Relaxed surfaces of AsIBeZn (Pna21)

Miller indices refer to the conventional cell with roughly a = 7.1 Å, b = 8.0 Å, c = 6.7 Å. A slab's termination, or an adsorbate's site, needn't be the most stable one. Unless it was free, the lattice is the bulk crystal's, which may come from another functional.

A (010) slab (8 As, 8 Be, 8 I and 8 Zn atoms), relaxed in r2SCAN+rVV10:
32
Lattice="6.594 0 0 0 7.0463 0 0 0 29.1431" pbc="T T F"
As 0.037 0.323 6.697
I 3.143 2.685 7.402
Be 1.908 0.613 7.683
Zn 6.062 2.159 8.019
Zn 6.079 5.847 8.363
I 3.152 6.261 9.211
Be 2.21 3.812 9.519
As 0.013 3.885 9.53
As 3.316 3.074 11.251
Be 5.511 3.158 11.287
I 6.413 0.7 11.545
Zn 2.551 1.022 12.082
Zn 2.57 4.535 12.937
I 6.41 4.231 13.425
As 3.323 6.6 13.747
Be 5.52 6.696 13.684
As 0.026 0.446 15.396
Be 2.223 0.351 15.459
I 3.113 2.815 15.718
Zn 5.867 2.511 16.206
Zn 5.848 6.025 17.061
I 3.116 6.346 17.598
Be 2.214 3.888 17.856
As 0.019 3.972 17.892
As 3.31 3.161 19.613
Be 5.507 3.234 19.624
I 6.449 0.785 19.932
Zn 2.782 1.199 20.78
Zn 2.765 4.887 21.124
Be 5.205 6.433 21.461
I 6.44 4.361 21.741
As 3.334 6.723 22.446

A (010) slab (12 As, 12 Be, 12 I and 12 Zn atoms), relaxed in r2SCAN+rVV10 with the first 20 atoms held:
48
Lattice="6.594 0 0 0 7.0463 0 0 0 37.3989" pbc="T T F"
As 3.323 6.592 13.747
Be 5.518 6.673 13.702
Be 2.221 0.374 15.441
As 0.026 0.454 15.396
I 3.12 2.831 15.676
Zn 5.89 2.551 16.151
Zn 5.89 6.074 17.12
I 3.12 6.354 17.595
Be 2.221 3.897 17.83
As 0.026 3.977 17.875
As 3.323 3.069 19.524
Be 5.518 3.15 19.569
I 6.417 0.692 19.804
Zn 2.593 0.972 20.279
Zn 2.593 4.496 21.248
I 6.417 4.215 21.722
As 3.323 6.592 22.003
Be 5.518 6.673 21.958
Be 2.221 0.374 23.697
As 0.026 0.454 23.652
As 0.036 0.316 6.71
I 3.142 2.678 7.41
Be 1.907 0.606 7.694
Zn 6.06 2.154 8.031
Zn 6.078 5.842 8.378
I 3.152 6.255 9.221
Be 2.212 3.806 9.528
As 0.014 3.878 9.542
As 3.315 3.065 11.258
Be 5.51 3.139 11.292
I 6.414 0.689 11.553
Zn 2.551 1.007 12.075
Zn 2.58 4.512 12.963
I 6.41 4.222 13.435
I 3.113 2.824 23.964
Zn 5.877 2.534 24.436
Zn 5.848 6.04 25.324
I 3.117 6.357 25.846
Be 2.213 3.907 26.107
As 0.018 3.982 26.141
As 3.311 3.168 27.857
Be 5.509 3.24 27.871
I 6.449 0.792 28.178
Zn 2.781 1.204 29.021
Zn 2.763 4.893 29.368
Be 5.203 6.44 29.705
I 6.439 4.369 29.989
As 3.333 6.73 30.689
